Relaxed point defects in HoY3Fe4Ge8O28 (P1)

Each is one defect in a periodic cell, named by the atoms that it adds and removes. Nearby atoms may have rearranged, and its site needn't be the most stable one. Unless it was free, the lattice is the bulk crystal's, which may come from another functional.

One interstitial O atom (Fe4Ge8HoO29Y3), relaxed in r2SCAN+U with the lattice free:
45
Lattice="6.7847 0.094 0.0497 0.122 8.5745 0.1493 2.1223 17.3409 9.8578" pbc="T T T"
Fe 3.425 4.405 0.117
Ho 6.768 8.628 0.266
O 2.235 3.132 1.064
O 5.181 4.651 1.091
O 5.017 7.61 1.138
O 2.085 8.842 1.124
O 2.955 6.059 1.343
O 6.534 10.491 1.478
O 7.157 6.426 1.931
Ge 5.388 6.13 1.986
Ge 2.345 10.238 2.129
Ge 1.913 6.187 2.766
O 3.83 9.704 3.003
Ge 6.266 10.648 3.198
O 4.435 10.959 3.433
O 1.372 10.441 3.604
O 4.891 14.727 3.744
O 2.172 7.582 3.815
O 6.332 12.266 3.913
O 6.172 9.054 3.963
O 2.266 13.377 3.964
Y 4.501 16.573 4.887
Y 4.479 12.951 5.039
Fe 7.852 12.359 5.105
Fe 7.931 17.406 5.186
O 2.706 12.027 6.075
O 2.908 17.6 6.058
O 6.592 13.417 6.16
O 4.034 14.809 6.25
O 6.746 16.217 6.178
O 7.511 19.14 6.37
O 4.913 19.287 6.912
Ge 3.134 19.058 6.987
Ge 6.894 14.802 7.189
Ge 6.452 19.173 7.791
Ge 3.439 14.779 7.868
O 8.44 14.579 8.038
O 2.486 19.01 8.585
O 3.595 16.274 8.748
O 5.942 23.441 8.727
O 6.598 17.748 8.803
O 6.731 20.559 8.853
O 3.913 21.86 8.864
Y 8.885 20.979 9.762
Fe 5.483 25.049 9.916

One interstitial H atom (Fe8Ge16HHo2O56Y6, net moment 1 μB), relaxed in r2SCAN+U with the lattice free:
89
Lattice="4.9389 0.0875 -9.5628 6.7439 -8.5909 0.0855 -20.1684 8.6411 -0.0653" pbc="T T T"
Y 4.895 -4.913 -9.457
Y -8.561 3.714 -9.534
O -10.329 4.653 -8.565
O 7.057 -5.317 -8.533
O 3.128 -4.013 -8.504
O 3.377 -0.978 -8.529
O -3.447 -0.928 -8.532
O -6.356 0.488 -8.54
O -6.439 3.309 -8.53
O -2.263 1.809 -8.373
O -8.997 1.872 -8.354
O -12.373 6.214 -8.409
O 1.171 -2.48 -8.24
O 0.428 0.481 -8.197
O 5.21 -2.822 -7.759
O -1.467 -2.681 -7.785
Ge 3.413 -2.486 -7.677
Ge -3.246 -2.43 -7.667
Ge -6.182 1.896 -7.516
H 0.334 -0.127 -7.406
Ge 7.343 -6.504 -7.305
Ge -13.428 6.105 -6.989
Ge 0.061 -2.559 -6.886
Ge -2.87 1.86 -6.756
Ge -9.478 1.929 -6.699
O -4.659 1.981 -6.611
O -11.283 2.241 -6.532
O -3.844 -2.395 -6.052
O -7.269 1.826 -6.116
O 2.888 -2.426 -6.023
O 0.192 -1.012 -6.021
O -13.109 4.705 -5.957
O 6.256 -6.706 -5.948
O -6.528 -1.062 -5.883
O -2.649 0.371 -5.87
O -9.189 3.476 -5.938
O 4.179 -5.227 -5.827
O 0.328 -3.875 -5.768
O -9.402 0.414 -5.837
Y -10.988 4.356 -4.938
Y 2.469 -4.249 -4.822
Y -4.307 -0.65 -4.754
Fe -7.686 0.165 -4.832
Fe -0.987 0.156 -4.829
Fe -7.618 3.518 -4.777
Fe 5.841 -5.062 -4.735
Y 2.457 -0.668 -4.685
O -2.156 -1.063 -3.778
O 0.649 0.248 -3.774
O -6.037 0.318 -3.765
O -5.903 3.301 -3.784
O -12.614 3.361 -3.787
O -2.096 -3.877 -3.71
O 4.67 -3.848 -3.701
O -8.869 -1.005 -3.714
O -8.101 1.855 -3.583
O 5.425 -6.733 -3.497
O -4.746 -2.452 -3.537
O 1.961 -2.504 -3.53
O -10.694 1.587 -3.082
O -3.914 1.618 -3.038
Ge -12.49 1.838 -2.944
Ge -5.694 1.807 -2.913
Ge -1.944 -2.45 -2.71
Ge -15.305 6.206 -2.737
Ge -9.177 1.777 -2.179
Ge 4.372 -6.822 -2.073
Ge 1.345 -2.507 -1.921
Ge -5.19 -2.396 -1.855
O -0.437 -2.386 -1.782
O -7.04 -2.155 -1.779
O -3.081 -2.552 -1.371
O -6.328 1.83 -1.309
O -12.985 1.89 -1.295
O -16.392 6.118 -1.338
O -2.011 0.381 -1.186
O -18.499 7.639 -1.167
O 4.51 -5.379 -1.083
O 1.592 -4.007 -1.065
O -8.919 0.373 -1.131
O -9.012 3.18 -1.148
O -11.907 4.664 -1.084
O -5.015 -0.872 -1.002
Ho -6.867 -0.019 -0.226
Fe 3.309 -4.169 -0.073
Ho -0.05 0.012 -0.136
Fe -3.453 -4.194 -0.01
Fe -10.115 -0.826 0.008
Fe -3.282 -0.832 -0.014

One interstitial F atom (FFe8Ge16Ho2O56Y6, net moment 1 μB), relaxed in r2SCAN+U with the lattice free:
89
Lattice="-4.9579 0.0199 9.5783 -6.7206 8.4315 0.037 -6.7145 -8.4249 0.0029" pbc="T T T"
Y -6.717 -4.857 0.028
Ho -6.744 8.37 0.041
O -8.402 -0.997 1.004
O -11.407 0.306 1.042
O -4.619 0.329 1.049
O -8.444 4.471 1.019
O -8.477 -4.001 1.119
O -1.759 -0.936 1.066
O -11.279 3.13 1.078
O -4.589 3.143 1.081
O -7.156 -6.677 1.243
O -3.793 -2.474 1.236
O -10.545 -2.448 1.245
O -7.034 1.749 1.226
O -6.387 -2.601 1.745
O -6.437 6.043 1.747
Ge -8.178 -2.471 1.897
Ge -8.244 5.967 1.911
Ge -11.09 1.692 2.066
Ge -4.411 1.721 2.08
Ge -4.861 -2.474 2.646
Ge -11.623 -2.424 2.644
O -9.448 1.339 2.62
Ge -7.817 -6.675 2.832
Ge -7.739 1.762 2.798
O -2.885 1.675 3.004
O -8.779 -2.384 3.507
O -8.802 5.977 3.543
O -7.375 0.205 3.622
O -5.43 1.743 3.568
O -11.997 1.772 3.577
O -7.533 3.308 3.573
O -7.531 -5.179 3.68
O -11.41 -3.821 3.701
O -11.387 -1.034 3.702
O -4.694 -1.049 3.679
O -14.213 0.259 3.699
O -11.343 4.57 3.737
Y -9.227 -4.163 4.736
Y -9.308 -0.528 4.666
Fe -5.902 0.161 4.738
Fe -12.579 0.142 4.816
Fe -12.571 3.402 4.811
Fe -5.913 3.447 4.775
Y -9.246 4.156 4.802
Y -9.224 7.786 4.791
F -9.093 1.795 5.082
O -10.92 -5.19 5.814
O -7.088 -3.79 5.781
O -7.029 -0.982 5.808
O -4.369 0.268 5.797
O -7.102 4.583 5.849
O -13.81 -1.05 5.853
O -13.144 1.774 5.93
O -9.66 -2.365 5.979
O -10.951 0.247 5.968
O -6.474 1.803 5.995
O -10.962 3.314 5.99
O -9.678 5.989 6.026
O -8.925 -6.913 6.503
Ge -10.678 -6.668 6.702
Ge -6.847 -2.418 6.846
Ge -10.589 1.777 6.759
Ge -13.583 -2.439 6.899
Ge -14.068 1.718 7.43
Ge -10.241 -2.41 7.604
O -9.06 1.792 7.607
Ge -7.32 1.785 7.562
Ge -10.254 5.97 7.648
O -12.042 -2.41 7.77
O -12.054 5.915 7.799
O -7.927 -2.406 8.242
O -11.602 1.767 8.203
O -11.269 -6.66 8.308
O -14.644 -2.459 8.309
O -10.006 -3.936 8.434
O -13.967 3.157 8.432
O -16.744 -0.928 8.458
O -10.011 -0.946 8.515
O -13.89 0.34 8.495
O -6.987 0.33 8.491
O -6.983 3.224 8.517
O -9.997 4.489 8.529
Fe -8.359 -4.101 9.512
Fe -8.33 -0.76 9.526
Ho -11.729 0.01 9.486
Y -11.739 3.546 9.485
Fe -15.044 -4.124 9.568
Fe -15.087 -0.81 9.569

One interstitial Li atom (Fe8Ge16Ho2LiO56Y6, net moment 1 μB), relaxed in r2SCAN+U with the lattice free:
89
Lattice="-4.9386 0.0949 9.5561 -6.6668 8.5468 0.1172 -20.099 8.4696 0.1315" pbc="T T T"
Ho -13.47 8.471 0.241
Fe -23.368 12.891 0.202
Ho -19.913 8.435 0.378
O -4.313 2.987 1.026
O -8.324 4.587 1.049
O -8.405 7.572 0.963
O -11.291 8.882 1.145
O -21.63 13.109 1.149
O -15.207 7.618 1.243
O -17.937 11.717 1.176
O -10.484 6.029 1.281
O -18.009 8.899 1.317
O -13.83 10.376 1.338
O -20.601 10.319 1.364
O -23.803 14.416 1.529
O -13.103 6.356 1.819
Ge -14.909 6.056 1.945
Ge -8.138 6.104 1.897
O -6.334 6.338 1.853
Ge -4.272 1.65 2.174
Ge -17.746 10.342 2.247
Ge -11.576 6.138 2.677
Ge -24.907 14.57 2.884
O -2.755 1.403 3.047
Ge -21.065 10.24 3.023
Ge -14.426 10.38 2.96
O -16.218 10.381 3.148
O -5.367 1.797 3.53
O -8.734 6.072 3.514
O -15.392 5.972 3.606
O -18.847 10.391 3.638
O -7.485 3.334 3.682
O -11.438 4.7 3.668
O -11.277 7.511 3.743
O -17.957 7.408 3.823
O -20.736 8.69 3.781
O -14.143 8.867 3.796
O -21.025 11.738 3.91
O -24.747 13.145 3.903
Fe -5.836 3.455 4.772
Y -9.206 4.258 4.821
Y -15.824 7.813 4.774
Y -9.124 7.879 4.753
Fe -19.285 12.075 4.839
Fe -19.144 8.584 4.902
Fe -12.477 8.665 4.864
Y -22.601 12.805 5.037
O -11.04 3.469 5.849
O -7.059 4.64 5.813
O -13.824 4.637 5.874
O -20.344 7.388 5.919
O -13.648 7.444 5.912
O -10.794 8.835 5.9
O -17.42 8.908 5.862
O -6.298 1.778 5.981
O -24.283 11.739 6.026
O -16.368 6.101 6.092
O -9.598 6.092 6.052
O -19.522 10.316 6.203
O -15.604 10.851 6.495
O -22.179 10.291 6.704
Ge -17.42 10.445 6.695
Ge -23.976 10.213 6.834
Ge -13.478 6.014 6.919
Ge -26.918 14.481 7.016
Ge -7.433 2.001 7.287
Ge -20.643 10.327 7.584
Ge -16.98 6.029 7.699
Ge -10.132 6.07 7.704
O -11.945 5.747 7.764
O -25.402 14.235 7.908
O -14.554 6.122 8.324
O -7.072 3.302 8.424
O -24.626 10.184 8.436
O -17.667 10.351 8.427
O -28.016 14.554 8.384
O -14.456 9.213 8.472
O -9.891 4.58 8.613
O -16.847 7.484 8.633
O -20.286 8.947 8.555
O -20.464 11.77 8.593
O -23.247 13.055 8.586
O -30.162 16.051 8.696
Li -15.923 10.279 9.276
Y -11.729 3.668 9.39
Fe -15.057 7.713 9.531
Y -25.052 12.108 9.516
Fe -14.989 4.44 9.602
Fe -21.711 7.755 9.552

One interstitial B atom (BFe8Ge16Ho2O56Y6, net moment 1 μB), relaxed in r2SCAN+U with the lattice free:
89
Lattice="-4.9627 0.0615 9.7114 -6.7135 8.5087 0.082 -20.1923 8.4685 0.1059" pbc="T T T"
Fe -10.105 4.303 0.068
Ho -13.478 8.501 0.119
Fe -23.563 12.883 0.287
Ho -26.903 16.952 0.296
O -11.304 8.871 1.023
O -4.609 3.196 1.097
O -8.402 4.516 1.121
O -15.231 7.552 1.117
O -18.102 8.849 1.142
O -8.473 7.513 1.171
O -18.02 11.623 1.16
O -21.761 13.083 1.208
O -10.56 5.966 1.253
O -13.99 10.264 1.338
O -20.685 10.251 1.385
O -23.985 14.516 1.372
O -6.366 6.12 1.836
O -13.11 6.382 1.874
Ge -4.382 1.73 2.033
Ge -8.152 6.004 2.002
Ge -14.876 6.078 2.001
Ge -17.841 10.228 2.23
Ge -11.564 6.116 2.694
Ge -25.006 14.556 2.812
O -2.892 1.74 2.957
Ge -21.287 10.246 3.017
Ge -14.445 10.218 3.02
O -16.304 10.088 3.109
O -5.566 1.755 3.327
O -8.737 5.933 3.623
O -15.47 6.016 3.619
O -18.948 10.386 3.594
O -11.478 4.666 3.675
O -18.042 7.471 3.683
O -11.126 7.463 3.692
O -24.699 13.163 3.81
O -7.666 3.189 3.879
O -14.268 8.726 3.937
O -21.041 8.763 3.89
O -21.136 11.744 3.927
Fe -5.831 3.461 4.572
Y -16.137 7.867 4.71
Fe -12.443 8.634 4.74
Y -9.427 4.18 4.836
Fe -19.423 12.025 4.796
Y -9.193 7.741 4.888
Fe -19.334 8.61 4.939
Y -22.779 12.774 5.03
O -13.864 4.777 5.885
O -17.565 8.911 5.981
O -10.833 8.852 5.985
O -24.55 11.711 6.037
O -17.936 11.986 5.997
O -27.299 15.666 6.04
O -9.727 5.976 6.184
O -16.445 6.109 6.174
O -7.245 4.333 6.291
O -19.701 10.31 6.359
O -13.602 7.582 6.452
O -13.404 9.919 6.622
O -15.867 10.907 6.649
Ge -17.741 10.43 6.809
O -22.313 10.548 6.798
Ge -24.073 10.278 6.914
Ge -7.608 2.808 7.217
Ge -13.552 5.891 7.173
Ge -27.095 14.435 7.209
B -13.61 8.704 7.288
Ge -20.813 10.36 7.724
Ge -17.03 5.998 7.802
Ge -10.226 5.995 7.84
O -12.025 5.724 8.03
O -25.533 14.246 8.007
O -14.666 5.995 8.513
O -24.715 10.222 8.529
O -18.02 10.322 8.522
O -13.771 8.651 8.615
O -28.135 14.563 8.614
O -9.903 4.5 8.679
O -16.837 7.465 8.724
O -20.659 8.911 8.694
O -20.557 11.766 8.742
O -23.421 12.993 8.714
O -7.177 3.211 8.827
O -30.297 15.987 8.805
Y -11.697 3.617 9.694
Fe -15.105 7.628 9.776
Fe -21.853 7.734 9.764
Y -25.143 12.045 9.759

One interstitial C atom (CFe8Ge16Ho2O56Y6), relaxed in r2SCAN+U with the lattice free:
89
Lattice="-4.8962 0.1704 9.5671 -6.7381 8.631 0.118 -20.3232 8.5477 -0.0047" pbc="T T T"
Fe -10.056 4.308 0.024
Ho -20.022 8.612 0.288
O -8.377 7.747 0.808
O -4.597 2.996 0.933
O -8.341 4.774 0.977
O -14.993 7.33 0.959
O -18.066 9 1.145
O -22.319 13.001 1.097
O -10.343 6.392 1.347
O -14.009 10.424 1.332
O -20.717 10.477 1.307
O -11.67 8.803 1.397
O -17.621 11.822 1.414
O -24.15 14.801 1.495
O -20.042 13.696 1.712
Ge -8.308 6.304 1.848
O -6.447 6.594 1.937
Ge -22.37 14.572 1.867
Ge -4.406 1.735 2.108
Ge -11.576 7.221 2.339
Ge -17.747 10.304 2.257
C -12.626 5.577 2.507
O -2.821 1.311 2.733
Ge -21.426 10.36 2.876
Ge -25.305 14.858 2.869
Ge -14.496 10.377 2.998
O -16.238 9.93 3.152
O -15.584 6.066 3.479
O -8.75 6.213 3.538
O -5.36 1.933 3.557
O -12.241 5.079 3.572
O -18.906 10.385 3.565
O -7.606 3.282 3.703
O -18.15 7.555 3.816
O -20.995 8.913 3.777
O -14.058 8.88 3.799
O -21.418 11.781 3.849
O -25.077 13.37 3.765
O -11.199 7.804 3.928
Y -15.943 7.951 4.683
Fe -5.846 3.53 4.765
Fe -19.289 8.817 4.835
Fe -19.594 12.063 4.763
Y -9.091 4.417 4.928
Y -9.124 8.002 4.868
Fe -12.512 8.863 5.03
Y -22.789 13.029 5.024
O -17.777 12.162 5.637
O -17.495 9.1 5.828
O -7.014 4.761 5.851
O -20.457 7.508 5.88
O -13.723 7.557 5.896
O -24.519 11.934 5.901
O -6.35 1.873 5.976
O -10.775 9.085 6.029
O -20.816 13.33 6.021
O -9.613 6.232 6.116
O -16.495 6.259 6.107
O -19.679 10.433 6.171
O -8.985 2.516 6.432
Ge -17.542 10.691 6.571
O -22.344 10.661 6.701
Ge -13.608 6.081 6.829
Ge -24.122 10.478 6.8
Ge -27.065 14.673 6.95
Ge -7.508 2.053 7.279
Ge -20.789 10.576 7.534
O -12.064 5.847 7.653
Ge -17.043 6.112 7.744
Ge -10.326 6.245 7.693
O -25.548 14.362 7.849
O -14.648 6.2 8.276
O -14.461 9.245 8.298
O -17.947 10.62 8.274
O -28.154 14.679 8.333
O -7.064 3.325 8.412
O -24.771 10.483 8.399
O -20.544 9.153 8.513
O -9.999 4.772 8.588
O -20.538 11.959 8.602
O -30.431 16.256 8.585
O -16.932 7.552 8.738
O -23.41 13.253 8.736
Fe -14.965 7.814 9.309
Fe -8.31 4.417 9.397
Fe -21.825 7.885 9.375
Y -11.714 3.732 9.467
Ho -18.558 8.866 9.524
Y -25.375 12.393 9.517
